Relaxed structures: MnS2O6F2

One point defect at a time was put into MnS2O6F2: O vacancy; F vacancy; S vacancy. The perfect cell has 33 atoms. Its lattice was held, and the atoms relaxed.

MnS2O6F2 (P-3), spin-polarized, relaxed in r2SCAN+rVV10:
{"group": "P-3", "cell": {"a": 5.099, "c": 6.667}, "sites": [["F", "2d", "1/3", "2/3", 0.4726], ["Mn", "1a", 0, 0, 0], ["O", "6g", 0.0776, 0.3744, 0.1875], ["S", "2d", "1/3", "2/3", 0.2388]]}

A neutral O vacancy in MnS2O6F2 (P-3), 33-atom cell, spin-polarized, relaxed in r2SCAN+rVV10:
32
Lattice="-2.5493 -4.4156 6.6668 5.0987 0 6.6668 -2.5493 4.4156 6.6668" pbc="T T T"
O -1.387 -3.095 5.401
O 0.556 -1.628 5.381
O -1.705 0.385 5.38
O 1.143 1.307 5.435
O -1.979 2.805 5.372
O 3.391 0.39 5.52
Mn -0.039 -0.004 6.691
O -1.105 -1.353 7.874
O 1.695 -0.286 7.944
O -0.608 1.713 7.88
S -2.521 -1.745 8.044
O 3.977 -1.12 7.993
S 2.58 -1.372 8.299
S -0.046 2.989 8.261
F -2.581 -1.948 9.649
F -0.072 2.962 9.819
F 2.557 -1.386 9.856
F 0.034 -3.001 10.22
F -2.509 1.41 10.192
F 2.457 1.497 10.181
S -2.528 1.478 11.747
S 2.542 1.51 11.737
S -0.013 -2.927 11.772
O 0.524 -1.619 12.072
O -1.696 0.369 12.155
O 1.165 1.366 12.155
Mn -5.061 0.018 13.29
Mn 0.046 0.018 13.4
O 1.7 -0.566 14.545
O -1.195 -1.259 14.613
O -3.425 -0.282 14.598
O -0.444 1.727 14.608

A neutral O vacancy in MnS2O6F2 (P-3), 33-atom cell, spin-polarized, relaxed in rVV10:
32
Lattice="-2.579 -4.467 6.708 5.158 0 6.708 -2.579 4.467 6.708" pbc="T T T"
O 0.549 -1.652 5.418
O -1.71 0.359 5.384
O -1.995 2.81 5.377
O -1.416 -3.147 5.462
O 1.159 1.301 5.472
O 3.442 0.377 5.554
Mn -0.045 -0.012 6.741
O -1.124 -1.334 7.938
O -0.608 1.729 7.93
O 4.03 -1.135 8.047
O 1.715 -0.284 7.999
S -2.566 -1.699 8.153
S 2.61 -1.392 8.345
S -0.047 3.026 8.315
F -2.605 -1.796 9.821
F 2.582 -1.427 9.942
F -0.08 2.999 9.913
F -2.572 1.418 10.234
F 2.516 1.491 10.176
F 0.041 -3.041 10.258
S -2.569 1.485 11.829
S 2.582 1.494 11.773
S -0.008 -2.974 11.85
O 0.536 -1.65 12.16
O -1.715 0.362 12.227
O 1.179 1.348 12.175
Mn -5.114 -0.049 13.339
Mn 0.051 0.018 13.475
O 1.723 -0.492 14.631
O -1.206 -1.258 14.714
O -3.479 -0.287 14.687
O -0.454 1.746 14.675

A neutral F vacancy in MnS2O6F2 (P-3), 33-atom cell, spin-polarized, relaxed in r2SCAN+rVV10:
{"group": "R3", "cell": {"a": 8.831, "c": 20.0}, "sites": [["F", "3a", 0, 0, 0.1562], ["F", "3a", 0, 0, 0.8225], ["F", "9b", 0.0007, 0.3415, 0.1763], ["Mn", "9b", 0.0089, 0.6689, 0.0008], ["O", "9b", 0.0674, 0.5119, 0.9368], ["O", "9b", 0.0699, 0.5192, 0.2726], ["O", "9b", 0.0739, 0.5161, 0.6041], ["O", "9b", 0.1825, 0.1108, 0.0611], ["O", "9b", 0.1827, 0.1094, 0.7275], ["O", "9b", 0.1832, 0.1205, 0.3954], ["S", "3a", 0, 0, 0.0782], ["S", "3a", 0, 0, 0.4196], ["S", "3a", 0, 0, 0.7445], ["S", "9b", 0.0045, 0.3335, 0.5875]]}

A neutral F vacancy in MnS2O6F2 (P-3), 33-atom cell, spin-polarized, relaxed in rVV10:
{"group": "R3", "cell": {"a": 8.934, "c": 20.124}, "sites": [["F", "3a", 0, 0, 0.1575], ["F", "3a", 0, 0, 0.4912], ["F", "9b", 0.0021, 0.3478, 0.5084], ["Mn", "9b", 0.0127, 0.6694, 0.3348], ["O", "9b", 0.0631, 0.5103, 0.2694], ["O", "9b", 0.068, 0.5214, 0.6072], ["O", "9b", 0.0736, 0.5162, 0.9371], ["O", "9b", 0.1828, 0.1127, 0.3946], ["O", "9b", 0.1832, 0.1104, 0.0611], ["O", "9b", 0.1839, 0.1207, 0.7269], ["S", "3a", 0, 0, 0.0779], ["S", "3a", 0, 0, 0.4117], ["S", "3a", 0, 0, 0.7543], ["S", "9b", 0.0001, 0.3404, 0.5877]]}

A neutral S vacancy in MnS2O6F2 (P-3), 33-atom cell, spin-polarized, relaxed in r2SCAN+rVV10 (doubtful):
{"group": "R3", "cell": {"a": 8.831, "c": 20.0}, "sites": [["F", "3a", 0, 0, 0.1538], ["F", "3a", 0, 0, 0.4135], ["F", "3a", 0, 0, 0.8241], ["F", "9b", 0.0199, 0.3505, 0.1828], ["Mn", "9b", 0.0097, 0.6763, 0.0059], ["O", "9b", 0.0592, 0.5148, 0.2803], ["O", "9b", 0.0618, 0.5113, 0.9464], ["O", "9b", 0.0643, 0.517, 0.6028], ["O", "9b", 0.1718, 0.7636, 0.059], ["O", "9b", 0.1814, 0.1176, 0.7295], ["O", "9b", 0.1835, 0.0896, 0.058], ["S", "3a", 0, 0, 0.076], ["S", "3a", 0, 0, 0.7462], ["S", "9b", 0.0014, 0.3364, 0.2598]]}

A neutral S vacancy in MnS2O6F2 (P-3), 33-atom cell, spin-polarized, relaxed in rVV10 (doubtful):
{"group": "R3", "cell": {"a": 8.934, "c": 20.124}, "sites": [["F", "3a", 0, 0, 0.1597], ["F", "3a", 0, 0, 0.4888], ["F", "3a", 0, 0, 0.7521], ["F", "9b", 0.0204, 0.3516, 0.5143], ["Mn", "9b", 0.0108, 0.6747, 0.3394], ["O", "9b", 0.0594, 0.5155, 0.6133], ["O", "9b", 0.0607, 0.5121, 0.2789], ["O", "9b", 0.0626, 0.5165, 0.9356], ["O", "9b", 0.1678, 0.7581, 0.392], ["O", "9b", 0.1823, 0.1165, 0.0636], ["O", "9b", 0.1841, 0.0885, 0.3914], ["S", "3a", 0, 0, 0.0802], ["S", "3a", 0, 0, 0.4093], ["S", "9b", 0.0017, 0.3314, 0.926]]}
